Relaxed structures from a DFT study of the aqueous cleavage of the Si-Sn bond of SiF3-SnH3 (a cluster model of SiGeSn) by HF; 3 further explicit waters

They can include metastable forms and fragments. Learned potentials proposed many of the starting structures.

The reactants' complex (4 F, 10 H, 3 O, 1 Si and 1 Sn atoms, singlet), relaxed in B3LYP-D4 in a continuum of water:
19
pbc="F F F"
F 0.347 1.482 -2.161
Si -0.5 1.833 -0.838
F -0.627 3.445 -0.949
F 0.512 1.67 0.403
Sn -2.815 0.749 -0.596
F 2.814 -1.044 1.828
O -0.022 -0.908 -0.62
O 2.651 -0.777 -0.573
O 0.057 -1.5 2.038
H -3.999 1.982 -0.66
H -2.856 -0.045 0.913
H -3.015 -0.347 -1.886
H 1.666 -0.817 -0.724
H -0.455 -1.596 -1.148
H -0.372 -0.806 2.561
H 1.017 -1.333 2.133
H 2.785 -0.908 0.816
H 2.929 0.106 -0.863
H -0.116 -1.186 0.327

The products' complex (4 F, 10 H, 3 O, 1 Si and 1 Sn atoms, singlet), relaxed in B3LYP-D4 in a continuum of water:
19
pbc="F F F"
F -0.661 -1.022 3.6
Si -0.843 -0.754 2.002
F -2.483 -0.44 2.224
F 0.811 -1.069 1.776
Sn -1.052 -0.086 -2.407
F -1.203 -2.049 1.077
O -0.607 0.774 1.35
O 2.562 -0.461 -0.207
O 1.332 1.706 -0.004
H -1.579 -0.523 -3.978
H -2.381 -0.098 -1.331
H -0.383 1.492 -2.468
H 0.972 1.992 -0.866
H 2.014 -0.904 0.478
H 0.143 -1.188 -1.877
H 1.912 0.839 -0.174
H 0.531 1.37 0.557
H 2.324 -0.9 -1.041
H -1.406 1.321 1.29

An intermediate (4 F, 10 H, 3 O, 1 Si and 1 Sn atoms, singlet), relaxed in B3LYP-D4 in a continuum of water:
19
pbc="F F F"
F 2.993 -1.494 1.667
Si 2.215 -0.628 0.513
F 3.441 -0.959 -0.614
F 2.632 0.958 0.546
Sn 0.437 -1.593 -1.097
F 0.961 -0.273 1.699
O -0.25 2.367 -1.045
O -1.038 1.284 1.129
O -2.975 -0.234 0.45
H 1.05 -2.881 -2.06
H -0.969 -2.194 -0.301
H -0.115 -0.387 -2.199
H -0.017 1.633 -1.64
H 0.578 2.858 -0.914
H -3.532 -0.519 1.193
H -0.724 1.747 0.262
H -1.835 0.674 0.885
H -0.288 0.69 1.416
H -2.562 -1.049 0.112

An intermediate (4 F, 10 H, 3 O, 1 Si and 1 Sn atoms, singlet), relaxed in B3LYP-D4 in a continuum of water:
19
pbc="F F F"
F -1.907 1.881 2.383
Si -0.964 1.895 1.117
F -1.788 1.576 -0.184
F 0.295 0.987 1.367
Sn 1.303 1.202 -2.686
F -0.452 3.387 0.993
O -1.835 -0.765 1.274
O -0.272 -1.681 -0.574
O 2.131 -1.496 0.206
H -0.018 -0.026 -2.382
H 2.5 0.195 -1.756
H 0.851 2.074 -1.178
H 2.399 -0.842 -0.486
H -0.908 -1.346 0.151
H 0.694 -1.685 -0.189
H 2.668 -2.286 0.031
H -1.682 -1.197 2.131
H -0.236 -0.983 -1.308
H -2.78 -0.89 1.09

An intermediate (4 F, 10 H, 3 O, 1 Si and 1 Sn atoms, singlet), relaxed in B3LYP-D4 in a continuum of water:
19
pbc="F F F"
F -0.291 -3.452 -1.928
Si -0.177 -1.843 -1.587
F 1.329 -1.754 -2.164
F -1.518 -1.496 -2.416
Sn -2.175 2.367 0.871
F -0.343 -2.092 0.016
O -0.037 -0.034 -1.293
O 1.892 0.846 0.312
O 0.292 -0.272 2.006
H -1.583 1.182 2.15
H -0.471 2.857 0.548
H -2.035 1.046 -0.384
H 0.996 0.194 1.431
H 1.926 1.817 0.372
H 0.76 0.307 -0.79
H -0.52 0.38 2.055
H -0.012 -1.039 1.469
H 2.812 0.54 0.239
H -0.846 0.444 -0.908

An intermediate (4 F, 10 H, 3 O, 1 Si and 1 Sn atoms, singlet), relaxed in B3LYP-D4 in a continuum of water:
19
pbc="F F F"
F -1.739 2.037 -0.742
Si -0.29 1.169 -0.703
F -1.174 -0.299 -0.833
F 0.604 2.576 -0.947
Sn -0.144 1.161 1.91
F 1.172 0.245 -0.912
O -0.376 1.12 -2.678
O 1.742 -1.78 0.561
O -0.591 -2.56 0.52
H 1.249 0.382 2.604
H -1.462 0.376 2.725
H -0.112 2.733 2.649
H -0.723 -3.36 -0.016
H -0.365 1.993 -3.108
H -1.138 0.637 -3.044
H 1.936 -1.435 1.455
H 0.741 -2.208 0.587
H -0.966 -1.814 -0.002
H 1.637 -0.973 -0.028
